Relaxed crystal structures

Ce3TaO4Cl6 (P63/m), relaxed in r2SCAN+rVV10:
{"group": "P6_3/m", "cell": {"a": 12.764, "c": 3.956}, "sites": [["Ce", "6h", 0.3965, 0.1144, 0.25], ["Ta", "2c", "1/3", "2/3", 0.25], ["O", "2d", "2/3", "1/3", 0.25], ["O", "6h", 0.1999, 0.6919, 0.25], ["Cl", "6h", 0.1035, 0.2468, 0.25], ["Cl", "6h", 0.4456, 0.3729, 0.25]]}

TaON (I41md), relaxed in r2SCAN+rVV10:
{"group": "I4_1md", "cell": {"a": 3.905, "c": 10.223}, "sites": [["Ta", "4a", 0, 0, 0], ["N", "4a", 0, 0, 0.1897], ["O", "4a", 0, 0, 0.772]]}

K2TaO3F (I4mm), relaxed in r2SCAN+rVV10:
{"group": "I4mm", "cell": {"a": 3.939, "c": 13.58}, "sites": [["Ta", "2a", 0, 0, 0.02], ["O", "2a", 0, 0, 0.1548], ["O", "4b", 0, 0.5, 0.0032], ["F", "2a", 0, 0, 0.8568], ["K", "2a", 0, 0, 0.3575], ["K", "2a", 0, 0, 0.6665]]}

Ba2TaO3N (I4mm), relaxed in r2SCAN+rVV10:
{"group": "I4mm", "cell": {"a": 4.056, "c": 13.772}, "sites": [["Ta", "2a", 0, 0, 0.015], ["N", "2a", 0, 0, 0.152], ["O", "4b", 0, 0.5, 0.0022], ["O", "2a", 0, 0, 0.8537], ["Ba", "2a", 0, 0, 0.3602], ["Ba", "2a", 0, 0, 0.6618]]}

TaPO2N2 (I41md), relaxed in r2SCAN+rVV10:
{"group": "I4_1md", "cell": {"a": 6.479, "c": 5.801}, "sites": [["Ta", "4a", 0, 0, 0], ["P", "4a", 0, 0, 0.4784], ["N", "8b", 0, 0.186, 0.3012], ["O", "8b", 0, 0.3228, 0.9161]]}

TaPO2N2 (C2/c), relaxed in r2SCAN+rVV10:
{"group": "C2/c", "cell": {"a": 5.825, "b": 9.135, "c": 5.333, "beta": 121.31}, "sites": [["Ta", "4e", 0, 0.1099, 0.25], ["P", "4e", 0, 0.6223, 0.25], ["O", "8f", 0.0843, 0.2815, 0.5658], ["N", "8f", 0.2272, 0.0332, 0.0695]]}

TaPO2N2 (Cc), relaxed in r2SCAN+rVV10:
{"group": "Cc", "cell": {"a": 6.524, "b": 10.396, "c": 4.613, "beta": 135.07}, "sites": [["Ta", "4a", 0, 0.3763, 0], ["P", "4a", 0.0307, 0.8751, 0.015], ["N", "4a", 0.2905, 0.9489, 0.4442], ["N", "4a", 0.1716, 0.7983, 0.8858], ["O", "4a", 0.7711, 0.9539, 0.6114], ["O", "4a", 0.8587, 0.8007, 0.0906]]}

K3TaO2F4 (Imm2), relaxed in r2SCAN+rVV10:
{"group": "Imm2", "cell": {"a": 6.257, "b": 8.772, "c": 6.387}, "sites": [["Ta", "2a", 0, 0, 0.04], ["O", "4c", 0.227, 0, 0.2155], ["F", "4c", 0.2063, 0, 0.7781], ["F", "4d", 0, 0.2218, 0.983], ["K", "2b", 0, 0.5, 0.016], ["K", "4d", 0, 0.2518, 0.5539]]}

TaPO2N2 (Fdd2), relaxed in r2SCAN+rVV10:
{"group": "Fdd2", "cell": {"a": 5.776, "b": 9.19, "c": 9.146}, "sites": [["Ta", "8a", 0, 0, 0.992], ["P", "8a", 0, 0, 0.5108], ["N", "16b", 0.3039, 0.0898, 0.093], ["O", "16b", 0.3296, 0.9103, 0.9107]]}

TaPO2N2 (Cmcm), relaxed in r2SCAN+rVV10:
{"group": "Cmcm", "cell": {"a": 5.404, "b": 7.975, "c": 6.273}, "sites": [["Ta", "4a", 0, 0, 0], ["P", "4c", 0, 0.3617, 0.25], ["O", "8f", 0, 0.2452, 0.052], ["N", "8g", 0.2509, 0.4717, 0.25]]}

TaPO2N2 (P4322), relaxed in r2SCAN+rVV10:
{"group": "P4_322", "cell": {"a": 6.454, "c": 5.802}, "sites": [["Ta", "4c", 0.7624, 0.7624, 0.625], ["P", "4c", 0.2489, 0.2489, 0.625], ["N", "8d", 0.7418, 0.934, 0.9433], ["O", "8d", 0.7389, 0.5677, 0.9452]]}
